Relaxed structures: P42/n Zr3Ge(100) on P-6m2 WC(10-10)

1 cell of Zr3Ge(100) on 8 of WC(10-10), with [001] along [0001]; the film is strained by +4.9% and +3.8% in the plane and −3.5% along its normal. The learned potential PET-MAD placed the film on the substrate, for up to three pairs of terminations. DFT then relaxed up to 6 Å on each side of the interface, with the rest of the substrate held and the rest of the film rigid, and the same atoms of each slab alone.

The interface (40 C, 12 Ge, 40 W and 36 Zr atoms), relaxed in r2SCAN+rVV10:
128
Lattice="5.6658 0 0 0 11.6196 0 0 0 40.32" pbc="T T F"
W 2.83 0 6.692
W 5.663 0 6.692
W 2.83 2.905 6.692
W 5.663 2.905 6.692
W 2.83 5.809 6.692
W 5.663 5.809 6.692
W 2.83 8.714 6.692
W 5.663 8.714 6.692
C 1.413 1.452 7.418
C 4.246 1.452 7.418
C 1.413 4.357 7.418
C 4.246 4.357 7.418
C 1.413 7.262 7.418
C 4.246 7.262 7.418
C 1.413 10.167 7.418
C 4.246 10.167 7.418
W 2.831 1.453 9.123
W 5.664 1.453 9.123
W 2.831 4.357 9.123
W 5.664 4.357 9.123
W 2.831 7.262 9.123
W 5.664 7.262 9.123
W 2.831 10.167 9.123
W 5.664 10.167 9.123
C 1.411 0 9.979
C 4.244 0 9.979
C 1.411 2.905 9.979
C 4.244 2.905 9.979
C 1.411 5.81 9.979
C 4.244 5.81 9.979
C 1.411 8.715 9.979
C 4.244 8.715 9.979
W 0 0 11.653
W 2.833 0 11.653
W 0 2.905 11.653
W 2.833 2.905 11.653
W 0 5.81 11.653
W 2.833 5.81 11.653
W 0 8.715 11.653
W 2.833 8.715 11.653
C 1.416 1.453 12.491
C 4.249 1.453 12.491
C 1.416 4.357 12.491
C 4.249 4.357 12.491
C 1.416 7.262 12.491
C 4.249 7.262 12.491
C 1.416 10.167 12.491
C 4.249 10.167 12.491
W 2.83 7.273 14.149
W 0.001 1.443 14.183
W 2.834 1.447 14.177
W 2.834 4.345 14.154
W 0.001 4.352 14.169
W 5.662 7.272 14.173
W 2.831 10.168 14.167
W 5.663 10.169 14.188
C 1.43 2.899 15.026
C 4.248 2.906 15.01
C 1.384 5.813 14.974
C 4.274 5.816 14.975
C 1.389 8.713 15.013
C 4.265 8.724 15.023
C 1.406 11.611 15.022
C 4.254 11.61 15.027
W 2.82 5.823 16.521
W 2.819 8.715 16.619
W 0.019 2.897 16.682
W 2.85 2.918 16.723
W 0.001 5.811 16.737
W 2.821 11.581 16.661
W 5.654 8.729 16.793
W 0.002 11.595 16.774
C 4.264 1.463 17.339
C 1.481 1.42 17.529
C 1.417 4.369 17.53
C 4.255 4.369 17.469
C 1.478 7.258 17.64
C 4.164 7.276 17.638
C 1.411 10.113 17.599
C 4.218 10.225 17.672
Zr 2.918 5.595 19.024
Zr 3.673 0.74 19.25
Zr 2.841 8.93 19.277
Zr 5.584 4.019 19.36
Zr 5.655 7.265 19.383
Ge 0.902 1.269 19.512
Zr 0.086 10.252 19.74
Ge 1.312 5.651 21.116
Zr 2.5 2.953 21.171
Zr 4.146 5.854 21.668
Zr 2.532 11.089 21.75
Zr 5.274 1.772 21.925
Ge 4.208 8.725 22.03
Zr 1.319 8.033 22.473
Ge 3.982 3.797 23.409
Zr 1.153 4.564 23.437
Zr 5.5 10.81 23.75
Zr 2.699 1.428 24.02
Zr 4.419 6.53 24.383
Zr 2.806 9.557 24.852
Ge 1.639 6.701 25.071
Zr 5.659 2.51 25.16
Zr 2.912 4.158 25.932
Ge 1.267 11.594 26.023
Zr 0.094 8.736 26.245
Zr 4.149 0.15 26.706
Zr 0.207 5.245 27.068
Zr 3.075 7.484 27.344
Ge 4.509 2.818 27.801
Zr 1.643 2.052 27.914
Zr 1.641 10.435 28.52
Ge 4.509 9.673 28.635
Zr 3.063 5 29.072
Zr 0.11 7.234 29.345
Zr 4.152 0.668 29.753
Ge 1.269 0.832 30.4
Zr 5.628 3.635 30.381
Zr 2.847 8.347 30.472
Ge 1.536 5.799 31.275
Zr 5.657 9.902 31.317
Zr 2.787 2.896 31.531
Zr 4.299 6.058 32.129
Zr 2.778 10.942 32.27
Zr 5.444 1.367 32.603
Ge 4.049 8.608 33.143
Zr 1.365 7.784 33.156
Ge 4.472 3.736 33.493
Zr 1.422 4.531 33.603

The strained slab of P42/n Zr3Ge(100) alone (12 Ge and 36 Zr atoms), relaxed in r2SCAN+rVV10:
48
Lattice="5.6658 0 0 0 11.6196 0 0 0 28" pbc="T T F"
Zr 3.195 5.262 6.531
Zr 5.649 7.036 6.742
Zr 4.061 0.607 7.439
Zr 5.63 3.581 7.479
Ge 1.151 0.868 7.563
Zr 2.831 8.262 7.651
Zr 5.593 9.807 8.28
Ge 1.55 5.727 8.646
Zr 2.75 2.992 8.715
Zr 4.341 5.907 9.293
Zr 2.464 10.859 9.706
Zr 5.51 1.783 9.977
Ge 3.988 8.563 10.316
Zr 1.174 7.895 10.43
Zr 1.17 4.555 11.118
Ge 3.949 3.836 11.216
Zr 5.42 10.788 11.641
Zr 2.618 1.407 11.91
Zr 4.339 6.509 12.273
Zr 2.726 9.535 12.742
Zr 5.579 2.489 13.05
Ge 1.559 6.68 12.961
Zr 2.832 4.137 13.822
Ge 1.187 11.572 13.913
Zr 0.014 8.715 14.136
Zr 4.069 0.129 14.596
Zr 0.127 5.224 14.959
Zr 2.995 7.463 15.235
Ge 4.429 2.797 15.691
Zr 1.563 2.03 15.804
Zr 1.561 10.414 16.41
Ge 4.428 9.652 16.526
Zr 2.982 4.979 16.963
Zr 0.03 7.213 17.236
Zr 4.072 0.646 17.643
Ge 1.188 0.81 18.29
Zr 5.548 3.614 18.271
Zr 2.767 8.326 18.362
Ge 1.455 5.777 19.165
Zr 5.577 9.88 19.207
Zr 2.706 2.875 19.421
Zr 4.219 6.037 20.02
Zr 2.698 10.92 20.16
Zr 5.364 1.346 20.493
Zr 1.284 7.762 21.046
Ge 3.969 8.587 21.033
Ge 4.391 3.715 21.383
Zr 1.341 4.509 21.493

The interface (40 C, 12 Ge, 40 W and 36 Zr atoms), relaxed in r2SCAN+rVV10:
128
Lattice="5.6658 0 0 0 11.6196 0 0 0 40.32" pbc="T T F"
W 2.83 0 6.53
W 5.663 0 6.53
W 2.83 2.905 6.53
W 5.663 2.905 6.53
W 2.83 5.809 6.53
W 5.663 5.809 6.53
W 2.83 8.714 6.53
W 5.663 8.714 6.53
C 1.413 1.452 7.257
C 4.246 1.452 7.257
C 1.413 4.357 7.257
C 4.246 4.357 7.257
C 1.413 7.262 7.257
C 4.246 7.262 7.257
C 1.413 10.167 7.257
C 4.246 10.167 7.257
W 2.831 1.453 8.961
W 5.664 1.453 8.961
W 2.831 4.357 8.961
W 5.664 4.357 8.961
W 2.831 7.262 8.961
W 5.664 7.262 8.961
W 2.831 10.167 8.961
W 5.664 10.167 8.961
C 1.411 0 9.817
C 4.244 0 9.817
C 1.411 2.905 9.817
C 4.244 2.905 9.817
C 1.411 5.81 9.817
C 4.244 5.81 9.817
C 1.411 8.715 9.817
C 4.244 8.715 9.817
W 0 0 11.491
W 2.833 0 11.491
W 0 2.905 11.491
W 2.833 2.905 11.491
W 0 5.81 11.491
W 2.833 5.81 11.491
W 0 8.715 11.491
W 2.833 8.715 11.491
C 1.416 1.453 12.33
C 4.249 1.453 12.33
C 1.416 4.357 12.33
C 4.249 4.357 12.33
C 1.416 7.262 12.33
C 4.249 7.262 12.33
C 1.416 10.167 12.33
C 4.249 10.167 12.33
W 2.828 1.45 14.009
W 5.66 1.452 14.025
W 2.83 4.36 14.001
W 5.662 4.352 14.004
W 0.003 7.269 13.997
W 2.834 7.265 14.005
W 0.003 10.178 14.019
W 2.832 10.177 14.012
C 1.383 2.907 14.843
C 1.431 5.806 14.832
C 4.232 5.801 14.828
C 4.259 8.721 14.817
C 1.402 0.009 14.877
C 4.254 0.01 14.874
C 4.258 2.897 14.851
C 1.426 8.726 14.857
W 2.803 2.889 16.447
W 2.812 0.026 16.53
W 0.003 5.789 16.454
W 2.815 5.777 16.541
W 0.029 8.715 16.511
W 2.865 8.721 16.51
W 5.658 0.021 16.624
W 5.646 2.913 16.612
C 4.286 7.223 17.153
C 4.275 10.195 17.186
C 1.405 7.237 17.318
C 1.4 4.364 17.386
C 4.217 4.354 17.357
C 1.513 10.15 17.395
C 4.208 1.417 17.538
C 1.398 1.53 17.491
Zr 2.903 3.117 19.032
Ge 4.208 7.928 18.952
Zr 5.552 5.07 19.15
Zr 1.416 8.507 19.179
Zr 3.59 10.829 19.171
Zr 0.046 1.603 19.436
Ge 0.733 10.793 20.438
Zr 2.647 6.145 20.47
Ge 1.22 3.681 21.244
Zr 4.861 8.487 21.394
Zr 2.417 0.947 21.643
Zr 4.02 3.898 21.915
Zr 2.005 9.121 22.429
Zr 5.141 11.503 22.747
Zr 0.749 5.993 23.133
Ge 3.533 6.642 23.077
Zr 0.85 2.728 23.845
Ge 3.651 1.961 23.96
Zr 5.087 8.91 24.419
Zr 2.286 11.148 24.688
Zr 4.006 4.631 25.051
Zr 2.393 7.657 25.52
Ge 1.226 4.801 25.74
Zr 5.246 0.61 25.828
Zr 2.499 2.259 26.6
Ge 0.854 9.694 26.692
Zr 5.347 6.837 26.914
Zr 3.736 9.87 27.374
Zr 5.46 3.345 27.737
Zr 2.662 5.584 28.013
Ge 4.096 0.919 28.469
Zr 1.23 0.152 28.582
Zr 1.246 8.521 29.174
Ge 4.128 7.747 29.281
Zr 2.634 3.086 29.838
Zr 5.4 5.29 30.083
Zr 3.744 10.4 30.389
Zr 5.26 1.735 30.98
Zr 2.49 6.402 31.133
Ge 0.884 10.598 31.083
Zr 5.27 8.065 31.951
Zr 2.412 1.1 32.194
Ge 1.175 3.797 32.203
Zr 3.956 4.088 32.677
Zr 2.416 9.027 32.925
Zr 4.879 11.08 33.147
Zr 1.014 6.054 33.745
Ge 3.734 6.634 33.785

The strained slab of P42/n Zr3Ge(100) alone (12 Ge and 36 Zr atoms), relaxed in r2SCAN+rVV10:
48
Lattice="5.6658 0 0 0 11.6196 0 0 0 28.8" pbc="T T F"
Ge 3.907 7.867 6.779
Zr 1.007 8.503 6.821
Zr 2.783 3.443 7.469
Zr 5.237 5.396 7.623
Zr 3.713 10.334 8.141
Zr 5.269 1.831 8.383
Ge 0.86 10.726 8.389
Zr 2.371 6.459 8.653
Zr 5.215 7.966 9.394
Ge 1.141 3.932 9.562
Zr 2.406 1.178 9.663
Zr 3.948 4.113 10.215
Zr 2.119 9.14 10.607
Zr 5.125 11.546 10.817
Ge 3.55 6.768 11.308
Zr 0.753 6.047 11.446
Zr 0.785 2.776 12.032
Ge 3.586 2.01 12.147
Zr 5.022 8.959 12.605
Zr 2.221 11.197 12.875
Zr 3.942 4.679 13.238
Zr 2.329 7.706 13.707
Ge 1.162 4.85 13.926
Zr 5.182 0.659 14.015
Zr 2.435 2.307 14.787
Ge 0.789 9.742 14.878
Zr 5.283 6.885 15.1
Zr 3.672 9.919 15.561
Zr 5.396 3.394 15.923
Zr 2.598 5.633 16.199
Ge 4.032 0.968 16.656
Zr 1.165 0.201 16.769
Zr 1.181 8.57 17.36
Ge 4.063 7.795 17.467
Zr 2.569 3.135 18.025
Zr 5.335 5.339 18.269
Zr 3.679 10.449 18.576
Zr 5.196 1.784 19.166
Zr 2.425 6.451 19.319
Ge 0.819 10.646 19.27
Zr 5.205 8.114 20.137
Zr 2.347 1.149 20.38
Ge 1.11 3.846 20.39
Zr 3.891 4.137 20.864
Zr 2.351 9.076 21.112
Zr 4.814 11.129 21.333
Zr 0.949 6.103 21.932
Ge 3.669 6.683 21.972

The interface (40 C, 12 Ge, 40 W and 36 Zr atoms), relaxed in r2SCAN+rVV10:
128
Lattice="5.6658 0 0 0 11.6196 0 0 0 40.32" pbc="T T F"
W 2.83 0 6.648
W 5.663 0 6.648
W 2.83 2.905 6.648
W 5.663 2.905 6.648
W 2.83 5.809 6.648
W 5.663 5.809 6.648
W 2.83 8.714 6.648
W 5.663 8.714 6.648
C 1.413 1.452 7.374
C 4.246 1.452 7.374
C 1.413 4.357 7.374
C 4.246 4.357 7.374
C 1.413 7.262 7.374
C 4.246 7.262 7.374
C 1.413 10.167 7.374
C 4.246 10.167 7.374
W 2.831 1.453 9.079
W 5.664 1.453 9.079
W 2.831 4.357 9.079
W 5.664 4.357 9.079
W 2.831 7.262 9.079
W 5.664 7.262 9.079
W 2.831 10.167 9.079
W 5.664 10.167 9.079
C 1.411 0 9.935
C 4.244 0 9.935
C 1.411 2.905 9.935
C 4.244 2.905 9.935
C 1.411 5.81 9.935
C 4.244 5.81 9.935
C 1.411 8.715 9.935
C 4.244 8.715 9.935
W 0 0 11.609
W 2.833 0 11.609
W 0 2.905 11.609
W 2.833 2.905 11.609
W 0 5.81 11.609
W 2.833 5.81 11.609
W 0 8.715 11.609
W 2.833 8.715 11.609
C 1.416 1.453 12.448
C 4.249 1.453 12.448
C 1.416 4.357 12.448
C 4.249 4.357 12.448
C 1.416 7.262 12.448
C 4.249 7.262 12.448
C 1.416 10.167 12.448
C 4.249 10.167 12.448
W 0.003 1.465 14.111
W 2.834 1.459 14.124
W 0.002 4.363 14.142
W 2.834 4.363 14.142
W 0.003 7.251 14.132
W 2.836 7.255 14.14
W 0.002 10.162 14.096
W 2.835 10.161 14.117
C 1.445 0.003 14.935
C 4.238 8.714 14.944
C 4.223 11.612 14.923
C 1.423 2.913 14.98
C 4.247 2.911 14.968
C 1.417 5.807 15.017
C 4.255 5.803 14.997
C 1.441 8.715 14.953
W 5.662 11.595 16.504
W 0.005 2.901 16.632
W 0.011 8.736 16.552
W 2.839 2.925 16.665
W 2.84 5.807 16.69
W 5.665 5.793 16.727
W 2.844 8.73 16.699
W 2.83 11.588 16.657
C 4.283 7.271 17.334
C 4.299 1.413 17.365
C 1.354 1.464 17.485
C 4.283 4.324 17.476
C 1.379 7.301 17.456
C 1.488 4.353 17.561
C 4.269 10.142 17.587
C 1.346 10.187 17.597
Ge 2.989 1.413 18.906
Zr 5.637 0.132 19.063
Zr 5.188 8.293 19.146
Ge 2.395 7.296 19.196
Zr 0.869 3.134 19.463
Zr 3.472 4.652 19.539
Zr 2.683 10.174 19.458
Zr 0.613 5.965 21.001
Ge 4.801 10.167 21.218
Zr 3.511 1.271 21.391
Zr 3.487 7.628 21.687
Ge 5.047 3.527 21.858
Zr 0.69 0.638 22.102
Zr 2.138 3.78 22.534
Zr 0.536 8.635 22.969
Zr 3.292 10.848 23.422
Ge 1.921 6.339 23.672
Zr 4.79 5.57 23.787
Zr 4.786 2.338 24.391
Ge 1.921 1.572 24.506
Zr 3.358 8.521 24.964
Zr 0.556 10.759 25.234
Zr 2.277 4.241 25.597
Zr 0.664 7.268 26.066
Ge 5.163 4.412 26.285
Zr 3.517 0.221 26.374
Zr 0.77 1.869 27.146
Ge 4.791 9.304 27.237
Zr 3.618 6.447 27.459
Zr 2.007 9.481 27.92
Zr 3.731 2.956 28.282
Zr 0.933 5.195 28.558
Ge 2.39 0.538 28.997
Zr 5.165 11.411 29.112
Zr 5.162 8.099 29.772
Ge 2.365 7.344 29.877
Zr 0.988 2.705 30.344
Zr 3.683 4.898 30.598
Zr 2.034 10.044 30.891
Zr 3.582 1.36 31.514
Ge 4.821 10.232 31.598
Zr 0.767 5.933 31.806
Zr 3.517 7.719 32.515
Zr 0.737 0.729 32.727
Ge 5.231 3.428 32.679
Zr 2.353 3.638 33.122
Zr 0.752 8.859 33.417
Zr 3.132 10.652 33.687

The strained slab of P42/n Zr3Ge(100) alone (12 Ge and 36 Zr atoms), relaxed in r2SCAN+rVV10:
48
Lattice="5.6658 0 0 0 11.6196 0 0 0 28" pbc="T T F"
Zr 5.095 11.441 6.558
Ge 2.033 0.558 6.692
Ge 2.536 7.348 6.922
Zr 5.223 8.158 6.923
Zr 1.137 3.017 7.497
Zr 3.788 4.989 7.82
Zr 2.203 9.846 8.026
Zr 3.76 1.48 8.616
Zr 0.901 6.077 8.789
Ge 4.959 10.144 8.839
Zr 3.676 7.625 9.635
Zr 0.892 0.695 9.717
Ge 5.324 3.52 9.723
Zr 2.44 3.675 10.363
Zr 0.733 8.71 10.779
Zr 3.453 10.993 11.04
Ge 2.037 6.315 11.479
Zr 4.907 5.545 11.594
Zr 4.903 2.314 12.198
Ge 2.038 1.547 12.313
Zr 3.475 8.496 12.771
Zr 0.673 10.734 13.041
Zr 2.394 4.216 13.404
Zr 0.781 7.243 13.873
Ge 5.28 4.388 14.092
Zr 3.634 0.196 14.181
Zr 0.887 1.845 14.953
Ge 4.907 9.28 15.044
Zr 3.735 6.423 15.266
Zr 2.124 9.456 15.727
Zr 3.848 2.931 16.09
Zr 1.05 5.17 16.366
Ge 2.507 0.513 16.805
Zr 5.282 11.386 16.919
Zr 5.279 8.074 17.579
Ge 2.482 7.32 17.684
Zr 1.104 2.68 18.151
Zr 3.8 4.873 18.405
Zr 2.15 10.019 18.698
Zr 3.698 1.335 19.322
Ge 4.938 10.207 19.406
Zr 0.884 5.909 19.613
Zr 3.634 7.694 20.322
Zr 0.854 0.704 20.534
Ge 5.347 3.403 20.487
Zr 2.47 3.614 20.929
Zr 0.869 8.835 21.224
Zr 3.249 10.628 21.494
